Relaxed structures from a DFT study of Al(CH3)2Cl2 adsorbed on Al-terminated γ-TiAl(110)

They can include metastable forms and reference structures, such as a clean host or a free molecule. Learned potentials proposed many of the starting structures, and made any amorphous part.

A slab (Al49C2Cl2H6Ti36), relaxed in rev-vdW-DF2 with the first 48 atoms held:
95
Lattice="12.1905 0 0 -4.0635 11.2331 0 0 0 27.5" pbc="T T F"
Al 0 1.404 6
Al 4.064 1.404 6
Al 8.127 1.404 6
Al 0 4.212 6
Al 4.064 4.212 6
Al 8.127 4.212 6
Al 0 7.021 6
Al 4.064 7.021 6
Al 8.127 7.021 6
Al 0 9.829 6
Al 4.064 9.829 6
Al 8.127 9.829 6
Ti 2.032 0 7.404
Ti 6.095 0 7.404
Ti 10.159 0 7.404
Ti 2.032 2.808 7.404
Ti 6.095 2.808 7.404
Ti 10.159 2.808 7.404
Ti -2.032 5.617 7.404
Ti 2.032 5.617 7.404
Ti 6.095 5.617 7.404
Ti -2.032 8.425 7.404
Ti 2.032 8.425 7.404
Ti 6.095 8.425 7.404
Al 0 1.404 8.808
Al 4.064 1.404 8.808
Al 8.127 1.404 8.808
Al 0 4.212 8.808
Al 4.064 4.212 8.808
Al 8.127 4.212 8.808
Al 0 7.021 8.808
Al 4.064 7.021 8.808
Al 8.127 7.021 8.808
Al 0 9.829 8.808
Al 4.064 9.829 8.808
Al 8.127 9.829 8.808
Ti 2.032 0 10.212
Ti 6.095 0 10.212
Ti 10.159 0 10.212
Ti 2.032 2.808 10.212
Ti 6.095 2.808 10.212
Ti 10.159 2.808 10.212
Ti -2.032 5.617 10.212
Ti 2.032 5.617 10.212
Ti 6.095 5.617 10.212
Ti -2.032 8.425 10.212
Ti 2.032 8.425 10.212
Ti 6.095 8.425 10.212
Al -0.003 1.4 11.637
Al 4.063 1.39 11.639
Al 8.13 1.416 11.623
Al 0.004 4.221 11.639
Al 4.059 4.2 11.623
Al 8.126 4.223 11.637
Al 0.01 7.028 11.648
Al 4.062 7.019 11.627
Al 8.119 7.025 11.646
Al 0.009 9.822 11.648
Al 4.065 9.832 11.627
Al 8.118 9.824 11.645
Ti 10.13 0.004 13.041
Ti 2.023 2.793 13.042
Ti 6.092 2.806 13.031
Ti 10.169 2.826 13.042
Ti 2.065 5.62 13.05
Ti 6.058 5.616 13.041
Ti -2.028 5.636 13.067
Ti -2.039 8.425 13.082
Ti 2.105 8.426 13.077
Ti 6.043 8.425 13.055
Ti -2.04 11.214 13.066
Ti 2.072 11.227 13.05
Al 8.131 1.442 14.341
Al 4.059 4.175 14.343
Al -0.017 1.398 14.368
Al 4.074 1.385 14.362
Al 0.016 4.223 14.37
Al 8.112 4.228 14.36
Al 0.04 7.028 14.377
Al 8.076 7.023 14.382
Al 0.037 9.825 14.375
Al 8.074 9.823 14.383
Al 4.066 6.997 14.541
Al 4.073 9.854 14.54
H 1.175 8.453 16.806
Cl 4.226 6.683 16.933
Cl 4.263 10.166 16.93
C 1.414 8.459 17.883
Al 3.351 8.436 18.155
H 0.926 7.582 18.337
H 0.952 9.359 18.32
H 5.37 8.412 19.752
C 4.277 8.427 19.874
H 3.998 7.544 20.472
H 4.02 9.318 20.469

A slab (Al49C2Cl2H6Ti36), relaxed in rev-vdW-DF2 with the first 48 atoms held:
95
Lattice="12.1905 0 0 -4.0635 11.2331 0 0 0 27.5" pbc="T T F"
Al 0 1.404 6
Al 4.064 1.404 6
Al 8.127 1.404 6
Al 0 4.212 6
Al 4.064 4.212 6
Al 8.127 4.212 6
Al 0 7.021 6
Al 4.064 7.021 6
Al 8.127 7.021 6
Al 0 9.829 6
Al 4.064 9.829 6
Al 8.127 9.829 6
Ti 2.032 0 7.404
Ti 6.095 0 7.404
Ti 10.159 0 7.404
Ti 2.032 2.808 7.404
Ti 6.095 2.808 7.404
Ti 10.159 2.808 7.404
Ti -2.032 5.617 7.404
Ti 2.032 5.617 7.404
Ti 6.095 5.617 7.404
Ti -2.032 8.425 7.404
Ti 2.032 8.425 7.404
Ti 6.095 8.425 7.404
Al 0 1.404 8.808
Al 4.064 1.404 8.808
Al 8.127 1.404 8.808
Al 0 4.212 8.808
Al 4.064 4.212 8.808
Al 8.127 4.212 8.808
Al 0 7.021 8.808
Al 4.064 7.021 8.808
Al 8.127 7.021 8.808
Al 0 9.829 8.808
Al 4.064 9.829 8.808
Al 8.127 9.829 8.808
Ti 2.032 0 10.212
Ti 6.095 0 10.212
Ti 10.159 0 10.212
Ti 2.032 2.808 10.212
Ti 6.095 2.808 10.212
Ti 10.159 2.808 10.212
Ti -2.032 5.617 10.212
Ti 2.032 5.617 10.212
Ti 6.095 5.617 10.212
Ti -2.032 8.425 10.212
Ti 2.032 8.425 10.212
Ti 6.095 8.425 10.212
Al -0.003 1.392 11.623
Al 4.064 1.418 11.639
Al 8.13 1.408 11.637
Al -0.002 4.21 11.627
Al 4.055 4.219 11.649
Al 8.136 4.217 11.645
Al 0.001 7.023 11.627
Al 4.054 7.013 11.648
Al 8.135 7.016 11.645
Al 0.004 9.842 11.623
Al 4.059 9.821 11.639
Al 8.128 9.818 11.637
Ti 2.034 0.003 13.031
Ti 6.104 0.015 13.042
Ti 10.187 2.804 13.041
Ti -1.995 8.426 13.04
Ti 6.085 11.215 13.042
Ti 1.992 2.815 13.05
Ti 6.104 2.828 13.066
Ti -1.979 5.617 13.054
Ti 1.958 5.616 13.078
Ti 6.103 5.617 13.083
Ti 1.998 8.421 13.05
Ti 6.092 8.405 13.067
Al -0.004 1.366 14.341
Al 0.004 9.867 14.343
Al 4.053 1.423 14.362
Al 8.144 1.411 14.368
Al 4.026 4.217 14.375
Al 8.18 4.218 14.383
Al 4.024 7.013 14.377
Al 8.178 7.018 14.382
Al 4.048 9.818 14.37
Al 8.142 9.813 14.36
Al -0.01 4.187 14.541
Al -0.005 7.045 14.541
H 2.874 5.605 16.812
Cl -0.2 3.873 16.93
Cl -0.185 7.359 16.93
C 2.632 5.605 17.888
Al 0.695 5.612 18.156
H 3.103 4.713 18.334
H 3.11 6.492 18.336
H -1.333 5.601 19.741
C -0.24 5.615 19.869
H 0.035 4.737 20.475
H 0.013 6.51 20.46

A slab (Al49C2Cl2H6Ti36), relaxed in rev-vdW-DF2 with the first 48 atoms held:
95
Lattice="12.1905 0 0 -4.0635 11.2331 0 0 0 27.5" pbc="T T F"
Al 0 1.404 6
Al 4.064 1.404 6
Al 8.127 1.404 6
Al 0 4.212 6
Al 4.064 4.212 6
Al 8.127 4.212 6
Al 0 7.021 6
Al 4.064 7.021 6
Al 8.127 7.021 6
Al 0 9.829 6
Al 4.064 9.829 6
Al 8.127 9.829 6
Ti 2.032 0 7.404
Ti 6.095 0 7.404
Ti 10.159 0 7.404
Ti 2.032 2.808 7.404
Ti 6.095 2.808 7.404
Ti 10.159 2.808 7.404
Ti -2.032 5.617 7.404
Ti 2.032 5.617 7.404
Ti 6.095 5.617 7.404
Ti -2.032 8.425 7.404
Ti 2.032 8.425 7.404
Ti 6.095 8.425 7.404
Al 0 1.404 8.808
Al 4.064 1.404 8.808
Al 8.127 1.404 8.808
Al 0 4.212 8.808
Al 4.064 4.212 8.808
Al 8.127 4.212 8.808
Al 0 7.021 8.808
Al 4.064 7.021 8.808
Al 8.127 7.021 8.808
Al 0 9.829 8.808
Al 4.064 9.829 8.808
Al 8.127 9.829 8.808
Ti 2.032 0 10.212
Ti 6.095 0 10.212
Ti 10.159 0 10.212
Ti 2.032 2.808 10.212
Ti 6.095 2.808 10.212
Ti 10.159 2.808 10.212
Ti -2.032 5.617 10.212
Ti 2.032 5.617 10.212
Ti 6.095 5.617 10.212
Ti -2.032 8.425 10.212
Ti 2.032 8.425 10.212
Ti 6.095 8.425 10.212
Al 0.001 1.4 11.628
Al 4.061 1.401 11.628
Al 8.129 1.423 11.649
Al 0.008 4.214 11.634
Al 4.056 4.213 11.634
Al 0.002 7.023 11.629
Al 4.064 7.024 11.628
Al 8.125 7.003 11.648
Al 0 9.829 11.632
Al 4.068 9.84 11.634
Al 8.123 9.819 11.634
Al 8.127 4.211 11.662
Ti 6.099 0.018 13.045
Ti 10.162 0.011 13.048
Ti 2.031 2.806 13.027
Ti 2.033 5.62 13.033
Ti -2.037 8.407 13.045
Ti 2.04 8.441 13.024
Ti 6.092 8.415 13.046
Ti -2.038 11.216 13.031
Ti 6.037 2.825 13.086
Ti 10.217 2.825 13.087
Ti -1.981 5.6 13.084
Ti 6.045 5.6 13.083
Al 0.025 1.385 14.356
Al 4.035 1.383 14.354
Al 8.129 1.428 14.371
Al 8.127 4.211 14.393
Al 0.025 7.04 14.351
Al 4.043 7.039 14.354
Al 8.123 6.998 14.372
Al 0.002 9.825 14.356
Al 4.063 9.841 14.364
Al 8.125 9.815 14.363
Al 0.096 4.22 14.555
Al 3.968 4.218 14.555
H 2.037 7.177 16.733
Cl 0.196 4.065 16.956
Cl 3.87 4.056 16.955
C 2.044 6.886 17.795
Al 2.036 4.948 18.063
H 1.162 7.35 18.268
H 2.938 7.34 18.255
H 2.028 2.932 19.662
C 2.033 4.026 19.784
H 1.147 4.297 20.38
H 2.922 4.289 20.378

A slab (Al49C2Cl2H6Ti36), relaxed in rev-vdW-DF2 with the first 48 atoms held:
95
Lattice="12.1905 0 0 -4.0635 11.2331 0 0 0 27.5" pbc="T T F"
Al 0 1.404 6
Al 4.064 1.404 6
Al 8.127 1.404 6
Al 0 4.212 6
Al 4.064 4.212 6
Al 8.127 4.212 6
Al 0 7.021 6
Al 4.064 7.021 6
Al 8.127 7.021 6
Al 0 9.829 6
Al 4.064 9.829 6
Al 8.127 9.829 6
Ti 2.032 0 7.404
Ti 6.095 0 7.404
Ti 10.159 0 7.404
Ti 2.032 2.808 7.404
Ti 6.095 2.808 7.404
Ti 10.159 2.808 7.404
Ti -2.032 5.617 7.404
Ti 2.032 5.617 7.404
Ti 6.095 5.617 7.404
Ti -2.032 8.425 7.404
Ti 2.032 8.425 7.404
Ti 6.095 8.425 7.404
Al 0 1.404 8.808
Al 4.064 1.404 8.808
Al 8.127 1.404 8.808
Al 0 4.212 8.808
Al 4.064 4.212 8.808
Al 8.127 4.212 8.808
Al 0 7.021 8.808
Al 4.064 7.021 8.808
Al 8.127 7.021 8.808
Al 0 9.829 8.808
Al 4.064 9.829 8.808
Al 8.127 9.829 8.808
Ti 2.032 0 10.212
Ti 6.095 0 10.212
Ti 10.159 0 10.212
Ti 2.032 2.808 10.212
Ti 6.095 2.808 10.212
Ti 10.159 2.808 10.212
Ti -2.032 5.617 10.212
Ti 2.032 5.617 10.212
Ti 6.095 5.617 10.212
Ti -2.032 8.425 10.212
Ti 2.032 8.425 10.212
Ti 6.095 8.425 10.212
Al 0 1.389 11.646
Al 8.116 1.414 11.65
Al 0.004 4.2 11.622
Al 4.065 4.206 11.63
Al 8.124 4.207 11.626
Al 0.005 7.022 11.619
Al 4.061 7.019 11.629
Al 8.129 7.027 11.623
Al 0.007 9.832 11.618
Al 4.058 9.831 11.63
Al 8.124 9.836 11.648
Al 4.076 1.416 11.651
Ti 6.099 0.01 13.042
Ti -1.986 5.613 12.977
Ti 2.013 5.608 13.042
Ti 6.084 5.62 13
Ti -2.031 8.44 13.025
Ti 2.032 8.422 13.026
Ti 2.088 0.013 13.075
Ti 10.099 0.004 13.08
Ti 2.021 2.792 13.056
Ti 6.096 2.813 13.138
Ti 10.163 2.781 13.051
Ti 6.095 8.431 13.053
Al 4.029 4.239 14.328
Al -0.021 7.015 14.346
Al 0.007 9.793 14.327
Al -0.004 1.389 14.384
Al -0.026 4.202 14.367
Al 8.152 4.187 14.386
Al 4.066 7.012 14.355
Al 8.138 7.083 14.405
Al 4.042 9.807 14.361
Al 8.134 9.853 14.361
Al 8.143 1.397 14.543
Al 4.02 1.377 14.581
Al 5.839 2.66 15.97
Cl 8.409 5.659 16.282
C 4.336 1.142 16.712
H 4.771 0.138 16.823
H 3.238 1.057 16.799
Cl 7.663 1.488 16.898
H 5.821 5.068 17.032
C 5.422 4.081 17.295
H 4.327 4.178 17.414
H 4.604 1.712 17.62
H 5.829 3.806 18.284

A slab (Al49C2Cl2H6Ti36), relaxed in rev-vdW-DF2 with the first 48 atoms held:
95
Lattice="12.1905 0 0 -4.0635 11.2331 0 0 0 27.5" pbc="T T F"
Al 0 1.404 6
Al 4.064 1.404 6
Al 8.127 1.404 6
Al 0 4.212 6
Al 4.064 4.212 6
Al 8.127 4.212 6
Al 0 7.021 6
Al 4.064 7.021 6
Al 8.127 7.021 6
Al 0 9.829 6
Al 4.064 9.829 6
Al 8.127 9.829 6
Ti 2.032 0 7.404
Ti 6.095 0 7.404
Ti 10.159 0 7.404
Ti 2.032 2.808 7.404
Ti 6.095 2.808 7.404
Ti 10.159 2.808 7.404
Ti -2.032 5.617 7.404
Ti 2.032 5.617 7.404
Ti 6.095 5.617 7.404
Ti -2.032 8.425 7.404
Ti 2.032 8.425 7.404
Ti 6.095 8.425 7.404
Al 0 1.404 8.808
Al 4.064 1.404 8.808
Al 8.127 1.404 8.808
Al 0 4.212 8.808
Al 4.064 4.212 8.808
Al 8.127 4.212 8.808
Al 0 7.021 8.808
Al 4.064 7.021 8.808
Al 8.127 7.021 8.808
Al 0 9.829 8.808
Al 4.064 9.829 8.808
Al 8.127 9.829 8.808
Ti 2.032 0 10.212
Ti 6.095 0 10.212
Ti 10.159 0 10.212
Ti 2.032 2.808 10.212
Ti 6.095 2.808 10.212
Ti 10.159 2.808 10.212
Ti -2.032 5.617 10.212
Ti 2.032 5.617 10.212
Ti 6.095 5.617 10.212
Ti -2.032 8.425 10.212
Ti 2.032 8.425 10.212
Ti 6.095 8.425 10.212
Al -0.001 1.393 11.632
Al 4.064 1.403 11.634
Al 8.126 1.421 11.644
Al 0.003 4.205 11.62
Al 4.06 4.21 11.629
Al 0.004 7.02 11.631
Al 4.061 7.031 11.619
Al -0.001 9.833 11.631
Al 4.064 9.838 11.633
Al 8.13 9.811 11.646
Al 8.124 4.224 11.66
Al 8.132 7.012 11.662
Ti 6.101 0.025 13.04
Ti 2.046 2.792 13.024
Ti 2.035 5.612 12.995
Ti 2.016 8.442 13.014
Ti -2.038 11.21 13.042
Ti 6.05 2.837 13.085
Ti 10.175 2.821 13.059
Ti -1.959 5.618 13.096
Ti 6.024 5.618 13.088
Ti -1.975 8.397 13.092
Ti 6.075 8.412 13.062
Ti 6.094 11.232 13.051
Al 0.053 4.184 14.346
Al 4.004 7.051 14.348
Al 0.013 1.391 14.356
Al 4.048 1.397 14.367
Al 8.126 1.427 14.372
Al 8.117 4.231 14.382
Al 8.135 7.006 14.382
Al 0.018 9.843 14.363
Al 4.042 9.84 14.365
Al 8.13 9.806 14.371
Al 3.964 4.231 14.54
Al 0.106 6.995 14.55
Cl 3.707 4.651 16.938
Cl 0.677 6.946 16.92
H 0.991 2.73 17.057
H -0.475 3.744 17.164
C 0.492 3.517 17.644
Al 1.643 5.085 17.932
H 0.253 3.083 18.631
H 2.815 6.66 19.599
C 2.157 5.782 19.682
H 2.693 5.02 20.269
H 1.271 6.085 20.262
